Relaxed surfaces of Rb2PtO2 (Immm)

Miller indices refer to the conventional cell with roughly a = 3.2 Å, b = 6.2 Å, c = 9.1 Å. A slab's termination, or an adsorbate's site, needn't be the most stable one. Unless it was free, the lattice is the bulk crystal's, which may come from another functional.

A (011) slab (6 O, 3 Pt and 6 Rb atoms), relaxed in r2SCAN:
15
Lattice="3.2412 0 0 1.6206 5.4981 0 0 0 29.3977" pbc="T T F"
Rb 3.241 5.07 8.021
O 1.621 3.039 8.732
Pt 3.241 2.089 9.596
O 1.621 1.163 10.506
Rb 1.621 4.496 11.275
Rb 3.241 1.67 13.029
O 3.241 4.911 13.692
Pt 1.621 4.101 14.699
O 3.241 3.292 15.705
Rb 1.621 1.035 16.369
Rb 1.621 3.707 18.123
O 3.241 1.542 18.891
Pt 1.621 0.615 19.802
O 1.621 5.163 20.666
Rb 3.241 3.133 21.377

A (001) slab (6 O, 3 Pt and 6 Rb atoms), relaxed in r2SCAN:
15
Lattice="3.2412 0 0 0 6.157 0 0 0 28.2372" pbc="T T F"
Rb 0 0 8.073
Pt 0 3.079 9.526
O 1.621 1.773 9.562
O 1.621 4.384 9.562
Rb 0 0 11.235
Rb 1.621 3.079 12.485
Pt 1.621 0 14.119
O 0 1.292 14.119
O 0 4.865 14.119
Rb 1.621 3.079 15.752
Rb 0 0 17.003
O 1.621 1.773 18.675
Pt 0 3.079 18.711
O 1.621 4.384 18.675
Rb 0 0 20.164

A (010) slab (20 O, 10 Pt and 20 Rb atoms), relaxed in r2SCAN:
50
Lattice="6.4825 0 0 0 9.1109 0 0 0 31.2925" pbc="T T F"
Rb 6.412 5.661 7.79
O 0.911 8.412 7.935
Rb 3.097 6.837 8.106
Rb 2.061 1.977 8.524
Pt 5.664 8.929 8.461
O 3.931 0.125 9.208
O 1.621 4.86 9.642
O 4.814 4.888 9.693
Pt 3.208 4.739 10.929
Pt 6.477 4.741 10.913
Rb 1.639 8.277 10.912
Rb 4.92 1.849 11.097
Rb 4.861 7.527 11.321
O 1.592 4.634 12.172
O 4.852 4.633 12.212
O 3.255 0.041 12.973
O 6.479 0.041 12.967
Rb 3.213 2.936 13.945
Rb 0.018 2.941 13.973
Rb 0.011 6.186 14.058
Rb 3.221 6.183 14.06
Pt 1.626 0.024 14.24
Pt 4.865 0.032 14.252
O 0.007 0.01 15.524
O 3.243 0.007 15.525
O 1.613 4.545 15.768
O 4.861 4.548 15.768
Pt 3.238 4.523 17.04
Pt 6.477 4.532 17.053
Rb 1.61 7.481 17.235
Rb 4.882 7.484 17.233
Rb 1.603 1.614 17.32
Rb 4.89 1.62 17.347
O 1.624 4.515 18.325
O 4.848 4.514 18.319
O 0.028 9.032 19.121
O 3.251 9.033 19.081
Rb 3.242 6.14 19.971
Rb 3.183 2.706 20.195
Rb 6.464 5.389 20.38
Pt 1.626 8.926 20.379
Pt 4.895 8.927 20.364
O 3.289 8.778 21.6
O 6.482 8.806 21.65
O 4.173 4.43 22.084
Rb 6.042 2.578 22.769
Pt 2.439 4.738 22.832
Rb 5.006 6.829 23.186
O 0.71 5.255 23.357
Rb 1.691 8.006 23.503

A (112) slab (12 O, 6 Pt and 12 Rb atoms), relaxed in r2SCAN:
30
Lattice="5.732 0 0 -2.3904 6.5346 0 0 0 29.4434" pbc="T T F"
Rb 3.413 2.735 8.035
O 3.645 5.626 8.04
Rb 0.836 5.332 8.406
Pt 0.538 0.795 8.822
O 0.25 2.81 9.359
O 1.815 1.112 10.294
Rb -1.513 4.615 10.738
Pt 1.417 2.945 11.077
Rb 4.292 0.948 11.37
O 1.033 4.802 11.868
O 2.586 2.949 12.775
Rb 1.738 0.153 13.165
Pt 2.286 4.856 13.519
Rb -0.512 2.993 13.834
O 4.374 0.23 14.259
O 3.515 4.893 15.184
Rb 2.669 2.13 15.609
Pt 5.603 0.267 15.925
Rb 0.418 4.97 16.279
O -0.43 2.174 16.668
O 1.123 0.321 17.575
Rb 3.596 4.175 18.074
Pt 0.74 2.178 18.366
Rb 3.669 0.508 18.706
O 0.342 4.011 19.149
O 1.907 2.313 20.084
Pt 1.619 4.328 20.621
Rb -1.07 6.325 21.037
Rb 4.475 2.388 21.408
O 1.853 6.032 21.403
